Relaxed structures: P-6c2 BaTiSi3O9(0001) on I-42d CdSnP2(101)

4 cells of BaTiSi3O9(0001) on 4 of CdSnP2(101), with [10-10] along [010]; the film is strained by +2.9% and −2.1% in the plane and −0.2% along its normal. The learned potential PET-MAD placed the film on the substrate, for up to three pairs of terminations. DFT then relaxed up to 6 Å on each side of the interface, with the rest of the substrate held and the rest of the film rigid, and the same atoms of each slab alone.

The interface (16 Ba, 40 Cd, 144 O, 80 P, 48 Si, 40 Sn and 16 Ti atoms), relaxed in r2SCAN+rVV10:
384
Lattice="11.823 0 0 0 12.987 0 0 0 60.48" pbc="T T F"
P 2.355 7.151 7.402
P 8.266 7.151 7.402
Cd 2.759 9.719 8.171
Cd 8.67 9.719 8.171
P 1.536 12.006 8.212
P 7.448 12.006 8.212
Cd 5.034 3.222 8.315
Cd 10.945 3.222 8.315
P 3.956 5.86 8.332
P 9.868 5.86 8.332
Sn 3.137 1.017 8.841
Sn 9.049 1.017 8.841
Sn 0.231 7.298 9.009
Sn 6.143 7.298 9.009
P 1.375 2.85 9.621
P 7.287 2.85 9.621
P 4.79 9.378 9.641
P 10.702 9.378 9.641
Sn 0.167 11.456 10.273
Sn 6.078 11.456 10.273
Sn 2.785 4.839 10.423
Sn 8.696 4.839 10.423
P 4.396 0.248 10.948
P 10.308 0.248 10.948
P 1.484 6.83 11.119
P 7.396 6.83 11.119
Cd 3.107 8.804 11.59
Cd 9.019 8.804 11.59
Cd 5.879 2.18 11.688
Cd 11.79 2.18 11.688
P 4.369 4.184 12.292
P 10.28 4.184 12.292
P 1.477 10.684 12.314
P 7.388 10.684 12.314
Cd 0 6.143 12.98
Cd 5.912 6.143 12.98
Cd 2.956 12.637 12.98
Cd 8.867 12.637 12.98
P 1.478 1.631 13.68
P 7.389 1.631 13.68
P 4.434 8.124 13.68
P 10.345 8.124 13.68
Sn 2.956 3.569 14.296
Sn 8.867 3.569 14.296
Sn 0 10.063 14.296
Sn 5.912 10.063 14.296
P 1.524 5.529 14.954
P 7.436 5.529 14.954
P 4.48 12.022 14.954
P 10.392 12.022 14.954
Sn 0 0.995 15.612
Sn 5.912 0.995 15.612
Sn 2.956 7.489 15.612
Sn 8.867 7.489 15.612
P 4.434 2.934 16.229
P 10.345 2.934 16.229
P 1.478 9.427 16.229
P 7.389 9.427 16.229
Cd 0 4.915 16.928
Cd 5.912 4.915 16.928
Cd 2.956 11.408 16.928
Cd 8.867 11.408 16.928
P 1.431 0.381 17.586
P 7.343 0.381 17.586
P 4.387 6.874 17.586
P 10.299 6.874 17.586
Cd 2.956 2.341 18.244
Cd 8.867 2.341 18.244
Cd 0 8.834 18.244
Cd 5.912 8.834 18.244
P 1.478 4.321 18.943
P 7.389 4.321 18.943
P 4.434 10.815 18.943
P 10.345 10.815 18.943
Sn 2.956 6.26 19.56
Sn 8.867 6.26 19.56
Sn 0 12.753 19.56
Sn 5.912 12.753 19.56
P 4.48 1.726 20.218
P 10.392 1.726 20.218
P 1.524 8.22 20.218
P 7.436 8.22 20.218
Sn 0 3.686 20.876
Sn 5.912 3.686 20.876
Sn 2.956 10.179 20.876
Sn 8.867 10.179 20.876
P 4.434 5.625 21.492
P 10.345 5.625 21.492
P 1.478 12.118 21.492
P 7.389 12.118 21.492
Cd 2.956 1.112 22.192
Cd 8.867 1.112 22.192
Cd 0 7.605 22.192
Cd 5.912 7.605 22.192
P 1.431 3.072 22.85
P 7.343 3.072 22.85
P 4.387 9.565 22.85
P 10.299 9.565 22.85
Cd 2.956 5.031 23.508
Cd 8.867 5.031 23.508
Cd 0 11.525 23.508
Cd 5.912 11.525 23.508
P 4.434 0.519 24.207
P 10.345 0.519 24.207
P 1.478 7.012 24.207
P 7.389 7.012 24.207
Sn 0 2.457 24.823
Sn 5.912 2.457 24.823
Sn 2.956 8.951 24.823
Sn 8.867 8.951 24.823
P 4.48 4.417 25.481
P 10.392 4.417 25.481
P 1.524 10.911 25.481
P 7.436 10.911 25.481
Sn 0 6.377 26.139
Sn 5.912 6.377 26.139
Sn 2.956 12.87 26.139
Sn 8.867 12.87 26.139
P 1.478 1.822 26.756
P 7.389 1.822 26.756
P 4.434 8.315 26.756
P 10.345 8.315 26.756
Cd 2.956 3.803 27.455
Cd 8.867 3.803 27.455
Cd 0 10.296 27.455
Cd 5.912 10.296 27.455
P 7.337 5.74 28.141
P 1.481 5.781 28.106
P 10.271 12.214 28.14
P 4.411 12.261 28.123
Cd 11.776 1.227 28.72
Cd 8.715 7.803 28.664
Cd 5.922 1.235 28.765
Cd 2.935 7.819 28.758
P 4.459 3.265 29.441
P 10.364 3.231 29.489
P 1.39 9.748 29.513
P 7.209 9.67 29.615
Sn 2.902 11.659 30.047
Sn 11.801 5.242 30.054
Sn 8.859 11.476 30.112
Sn 5.997 5.102 30.2
P 10.509 7.359 30.425
P 7.563 0.59 30.678
P 1.588 0.727 30.654
P 4.536 7.123 30.742
Sn 2.676 2.995 31.187
Sn 9.041 2.483 31.522
Sn 5.664 9.172 31.604
Sn 0.182 9.02 31.692
Cd 9.105 6.072 31.933
Cd 5.622 0.007 32.064
Cd 2.397 7.162 32.089
Cd 11.556 12.862 32.052
P 1.241 4.816 32.233
P 10.105 10.757 32.168
P 4.095 11.026 32.226
P 7.403 4.35 32.25
P 4.192 1.976 32.908
P 10.501 1.752 33.424
O 5.094 3.061 33.702
O 6.078 8.979 33.656
O 10.255 6.448 33.822
O 3.434 8.117 33.98
O 3.219 1.648 34.138
O 0.291 11.961 34.114
Ti 4.643 8.982 34.91
Ba 8.347 9.514 34.932
Ti 10.806 12.623 35.041
Ba 2.509 12.355 35.15
Ti 4.41 2.695 35.426
Ba 8.367 2.719 35.378
Ba 2.588 6.206 35.354
Ti 10.38 6.202 35.472
O 9.028 0.279 36.089
O 3.293 9.995 36.088
O 6.087 10.016 36.107
O 10.478 10.97 36.081
O 4.722 1.062 36.204
O 5.927 3.546 36.24
O 3.058 3.705 36.222
O 10.42 4.461 36.18
O 0.156 6.874 36.156
O 8.871 7.027 36.207
O 4.747 7.572 36.165
O 0.182 0.327 36.283
O 1.079 10.737 37.346
Si 2.445 9.774 37.447
Si 11.25 10.509 37.429
O 7.676 5.016 37.497
O 1.86 8.217 37.499
O 11.056 8.881 37.514
Si 6.203 10.773 37.514
Si 8.331 12.937 37.503
Si 5.381 0.629 37.628
O 6.989 0.954 37.586
Si 0.267 1.171 37.637
O 1.789 1.805 37.601
O 10.981 2.358 37.55
Si 2.281 3.352 37.615
Si 11.153 3.971 37.558
O 0.942 4.31 37.559
Si 6.145 4.381 37.604
Si 8.188 6.578 37.624
Si 5.275 7.198 37.642
Si 0.307 7.683 37.574
O 7.751 11.394 37.57
O 5.159 12.015 37.634
O 5.06 5.577 37.669
O 6.868 7.508 37.792
O 9.177 0.378 38.807
O 3.199 10.167 38.811
O 10.562 11.026 38.79
O 4.556 1.228 38.859
O 6.103 3.495 38.919
O 3.177 3.705 38.879
O 10.392 4.478 38.861
O 0.155 6.763 38.859
O 9.141 6.906 38.853
O 4.409 7.722 38.867
O 6.051 9.904 38.854
O 0.191 0.33 38.975
Ti 4.597 2.813 40.008
Ba 8.499 2.813 40.007
Ba 2.587 6.059 40.007
Ti 10.509 6.06 40.008
Ti 4.597 9.306 40.008
Ba 8.499 9.306 40.007
Ba 2.587 12.553 40.007
Ti 10.509 12.553 40.008
O 10.468 1.151 41.11
O 3.197 1.982 41.116
O 6.042 2.099 41.099
O 4.557 4.397 41.11
O 9.109 5.229 41.116
O 0.13 5.345 41.099
O 10.468 7.644 41.11
O 3.197 8.475 41.116
O 6.042 8.592 41.099
O 4.557 10.891 41.11
O 9.109 11.722 41.116
O 0.13 11.839 41.099
O 5.096 0.022 42.449
O 7.71 0.637 42.447
Si 6.167 1.242 42.447
O 1.02 1.371 42.447
Si 11.215 1.649 42.448
Si 2.365 2.338 42.449
O 11.007 3.268 42.449
O 1.798 3.884 42.447
Si 0.255 4.489 42.447
O 6.931 4.617 42.447
Si 5.303 4.896 42.448
Si 8.276 5.585 42.449
O 5.096 6.515 42.449
O 7.71 7.13 42.447
Si 6.167 7.735 42.447
O 1.02 7.864 42.447
Si 11.215 8.143 42.448
Si 2.365 8.832 42.449
O 11.007 9.762 42.449
O 1.798 10.377 42.447
Si 0.255 10.982 42.447
O 6.931 11.111 42.447
Si 5.303 11.389 42.448
Si 8.276 12.078 42.449
O 10.468 1.149 43.785
O 3.194 1.982 43.783
O 6.042 2.098 43.796
O 4.556 4.396 43.785
O 9.106 5.229 43.783
O 0.131 5.345 43.796
O 10.468 7.643 43.785
O 3.194 8.475 43.783
O 6.042 8.592 43.796
O 4.556 10.889 43.785
O 9.106 11.722 43.783
O 0.131 11.839 43.796
Ti 4.599 2.813 44.889
Ba 8.5 2.815 44.893
Ba 2.588 6.062 44.893
Ti 10.51 6.06 44.889
Ti 4.599 9.306 44.889
Ba 8.5 9.309 44.893
Ba 2.588 12.556 44.893
Ti 10.51 12.553 44.889
O 0.133 0.274 45.982
O 9.102 0.401 45.995
O 4.558 1.233 45.994
O 6.045 3.521 45.982
O 3.191 3.648 45.995
O 10.469 4.48 45.994
O 0.133 6.767 45.982
O 9.102 6.895 45.995
O 4.558 7.727 45.994
O 6.045 10.014 45.982
O 3.191 10.141 45.995
O 10.469 10.973 45.994
Si 8.274 0.04 47.328
Si 5.307 0.734 47.33
O 6.933 1.017 47.328
Si 0.261 1.134 47.329
O 1.803 1.737 47.327
O 11.021 2.359 47.328
Si 2.362 3.287 47.328
Si 11.219 3.98 47.33
O 1.021 4.264 47.328
Si 6.173 4.381 47.329
O 7.715 4.984 47.327
O 5.109 5.606 47.328
Si 8.274 6.534 47.328
Si 5.307 7.227 47.33
O 6.933 7.511 47.328
Si 0.261 7.627 47.329
O 1.803 8.23 47.327
O 11.021 8.852 47.328
Si 2.362 9.781 47.328
Si 11.219 10.474 47.33
O 1.021 10.757 47.328
Si 6.173 10.874 47.329
O 7.715 11.477 47.327
O 5.109 12.099 47.328
O 9.114 0.481 48.646
O 6.102 3.452 48.642
O 3.235 3.721 48.607
O 10.405 4.547 48.581
O 9.114 6.975 48.646
O 6.102 9.946 48.642
O 3.235 10.214 48.607
O 10.405 11.04 48.581
O 0.137 0.251 48.689
O 4.561 1.236 48.684
O 0.137 6.744 48.689
O 4.561 7.729 48.684
Ti 4.532 2.88 49.632
Ti 4.532 9.373 49.632
Ba 8.652 2.885 49.713
Ba 8.652 9.379 49.713
Ti 10.46 6.111 49.776
Ti 10.46 12.604 49.776
Ba 2.347 6.185 50.305
Ba 2.347 12.679 50.305
O 8.589 5.343 50.648
O 8.589 11.836 50.648
O 4.812 4.517 50.663
O 4.812 11.011 50.663
O 3.163 2.371 50.839
O 3.163 8.865 50.839
O 11.24 4.907 50.923
O 11.24 11.4 50.923
O 10.936 1.124 51.001
O 10.936 7.618 51.001
O 5.969 1.889 51.084
O 5.969 8.383 51.084
Si 6.157 0.705 52.05
Si 6.157 7.199 52.05
Si 2.516 3.048 52.191
O 1.552 4.338 52.199
Si 5.176 4.524 52.218
Si 8.238 5.271 52.209
Si 2.516 9.542 52.191
O 1.552 10.832 52.199
Si 5.176 11.017 52.218
Si 8.238 11.765 52.209
Si 11.733 1.407 52.44
Si 11.733 7.9 52.44
O 1.575 1.688 52.545
O 6.823 4.345 52.5
Si 11.273 4.686 52.539
O 1.575 8.181 52.545
O 6.823 10.838 52.5
Si 11.273 11.179 52.539
O 7.606 0.313 52.581
O 5.003 6.203 52.55
O 7.606 6.806 52.581
O 5.003 12.697 52.55
O 11.206 2.961 52.883
O 4.014 3.6 52.945
O 11.206 9.454 52.883
O 4.014 10.094 52.945
O 9.574 4.85 52.992
O 9.574 11.344 52.992
O 11.683 6.319 53.074
O 11.683 12.812 53.074

The strained slab of P-6c2 BaTiSi3O9(0001) alone (16 Ba, 144 O, 48 Si and 16 Ti atoms), relaxed in r2SCAN+rVV10:
224
Lattice="11.823 0 0 0 12.987 0 0 0 33.6" pbc="T T F"
O 5.831 2.613 7.228
O 10.25 6.091 7.182
O 5.831 9.107 7.228
O 10.25 12.584 7.182
O 3.186 1.799 7.505
O 3.186 8.292 7.505
Ba 7.967 2.79 8.242
Ba 7.967 9.284 8.242
Ti 4.5 2.538 8.375
Ti 4.5 9.031 8.375
Ba 2.582 6.217 8.531
Ba 2.583 12.711 8.531
Ti 10.371 6.103 8.822
Ti 10.371 12.597 8.822
O 0.148 0.372 9.503
O 8.826 0.436 9.548
O 3.209 3.732 9.506
O 10.463 4.373 9.531
O 0.148 6.866 9.503
O 8.826 6.929 9.548
O 3.209 10.225 9.506
O 10.463 10.867 9.531
O 4.692 1.026 9.554
O 6.02 3.542 9.637
O 4.692 7.519 9.554
O 6.02 10.036 9.638
O 1.849 1.768 10.848
Si 2.403 3.342 10.834
O 1.849 8.261 10.848
Si 2.403 9.836 10.834
Si 0.325 1.155 10.922
Si 11.215 3.941 10.911
O 1.005 4.262 10.861
Si 0.325 7.648 10.922
Si 11.215 10.435 10.911
O 1.005 10.755 10.861
Si 8.182 0.063 11.002
Si 5.277 0.682 11.006
O 11.041 2.33 10.981
Si 6.155 4.348 10.987
O 7.693 5.001 11.028
Si 8.182 6.556 11.002
Si 5.277 7.176 11.006
O 11.041 8.824 10.981
Si 6.155 10.842 10.987
O 7.693 11.494 11.028
O 6.877 1.032 11.143
O 5.099 5.569 11.14
O 6.877 7.525 11.143
O 5.099 12.063 11.14
O 0.178 0.245 12.227
O 9.168 0.429 12.213
O 4.436 1.262 12.239
O 3.192 3.668 12.207
O 10.461 4.499 12.218
O 0.178 6.739 12.227
O 9.168 6.922 12.213
O 4.436 7.756 12.239
O 3.192 10.162 12.207
O 10.46 10.992 12.218
O 6.067 3.469 12.326
O 6.067 9.963 12.326
Ti 4.589 2.82 13.353
Ba 8.49 2.82 13.352
Ba 2.578 6.067 13.352
Ti 10.5 6.067 13.353
Ti 4.589 9.314 13.353
Ba 8.49 9.313 13.352
Ba 2.578 12.56 13.352
Ti 10.5 12.56 13.353
O 6.033 2.106 14.444
O 0.122 5.353 14.444
O 6.033 8.599 14.444
O 0.122 11.846 14.444
O 10.46 1.158 14.455
O 3.188 1.989 14.461
O 4.548 4.405 14.455
O 9.1 5.236 14.461
O 10.46 7.651 14.455
O 3.188 8.482 14.461
O 4.548 10.898 14.455
O 9.1 11.729 14.461
O 5.087 0.029 15.795
O 7.701 0.644 15.792
Si 6.158 1.249 15.793
O 1.011 1.378 15.792
Si 11.206 1.656 15.793
Si 2.356 2.345 15.794
O 10.998 3.276 15.795
O 1.79 3.891 15.792
Si 0.246 4.496 15.793
O 6.922 4.624 15.792
Si 5.294 4.903 15.793
Si 8.268 5.592 15.794
O 5.087 6.522 15.795
O 7.701 7.138 15.792
Si 6.158 7.742 15.793
O 1.011 7.871 15.792
Si 11.206 8.15 15.793
Si 2.356 8.839 15.794
O 10.998 9.769 15.795
O 1.79 10.384 15.792
Si 0.246 10.989 15.793
O 6.922 11.118 15.792
Si 5.294 11.396 15.793
Si 8.268 12.085 15.794
O 10.459 1.156 17.13
O 3.186 1.989 17.128
O 6.033 2.106 17.142
O 4.548 4.403 17.13
O 9.097 5.236 17.128
O 0.122 5.352 17.142
O 10.459 7.65 17.13
O 3.186 8.482 17.128
O 6.033 8.599 17.142
O 4.548 10.897 17.13
O 9.097 11.729 17.128
O 0.122 11.846 17.142
Ti 4.59 2.82 18.234
Ba 8.491 2.822 18.238
Ba 2.58 6.069 18.238
Ti 10.501 6.067 18.234
Ti 4.59 9.314 18.234
Ba 8.491 9.316 18.238
Ba 2.58 12.563 18.238
Ti 10.501 12.56 18.234
O 0.124 0.281 19.327
O 9.094 0.408 19.34
O 4.549 1.24 19.34
O 6.036 3.528 19.327
O 3.182 3.655 19.34
O 10.461 4.487 19.34
O 0.124 6.774 19.327
O 9.094 6.902 19.34
O 4.549 7.734 19.34
O 6.036 10.021 19.327
O 3.182 10.149 19.34
O 10.461 10.98 19.34
Si 8.265 0.048 20.673
Si 5.298 0.741 20.675
O 6.924 1.024 20.673
Si 0.253 1.141 20.674
O 1.795 1.744 20.672
O 11.012 2.366 20.673
Si 2.353 3.294 20.673
Si 11.21 3.987 20.675
O 1.012 4.271 20.673
Si 6.164 4.388 20.674
O 7.706 4.991 20.672
O 5.1 5.613 20.673
Si 8.265 6.541 20.673
Si 5.298 7.234 20.675
O 6.924 7.518 20.673
Si 0.253 7.635 20.674
O 1.795 8.238 20.672
O 11.012 8.86 20.673
Si 2.353 9.788 20.673
Si 11.21 10.481 20.675
O 1.012 10.764 20.673
Si 6.164 10.881 20.674
O 7.706 11.484 20.672
O 5.1 12.106 20.673
O 10.396 4.554 21.926
O 10.396 11.047 21.926
O 0.128 0.258 22.034
O 9.106 0.488 21.991
O 4.553 1.243 22.029
O 6.093 3.459 21.988
O 3.227 3.728 21.952
O 0.128 6.751 22.034
O 9.106 6.982 21.991
O 4.553 7.737 22.029
O 6.093 9.953 21.988
O 3.227 10.221 21.952
Ti 4.524 2.887 22.977
Ti 4.524 9.38 22.977
Ba 8.643 2.893 23.058
Ti 10.451 6.118 23.121
Ba 8.643 9.386 23.058
Ti 10.451 12.611 23.121
Ba 2.338 6.192 23.65
Ba 2.338 12.686 23.65
O 4.803 4.524 24.008
O 8.581 5.35 23.994
O 4.803 11.018 24.008
O 8.581 11.843 23.994
O 3.154 2.378 24.184
O 3.154 8.872 24.184
O 10.927 1.131 24.346
O 11.231 4.914 24.268
O 10.927 7.625 24.346
O 11.231 11.407 24.268
O 5.961 1.896 24.43
O 5.961 8.39 24.43
Si 6.149 0.712 25.395
Si 6.149 7.206 25.395
Si 2.507 3.055 25.536
O 1.544 4.345 25.544
Si 2.507 9.549 25.536
O 1.544 10.839 25.544
Si 5.167 4.531 25.564
Si 8.229 5.278 25.554
Si 5.167 11.024 25.564
Si 8.229 11.772 25.554
Si 11.724 1.414 25.785
O 6.815 4.352 25.846
Si 11.724 7.907 25.785
O 6.815 10.845 25.846
O 7.598 0.32 25.926
O 1.566 1.695 25.89
Si 11.265 4.693 25.884
O 4.995 6.21 25.896
O 7.598 6.813 25.926
O 1.566 8.189 25.89
Si 11.265 11.186 25.884
O 4.995 12.704 25.896
O 11.197 2.968 26.228
O 11.197 9.461 26.228
O 4.005 3.607 26.291
O 9.565 4.857 26.337
O 4.005 10.101 26.291
O 9.565 11.351 26.337
O 11.674 6.326 26.419
O 11.674 12.819 26.419
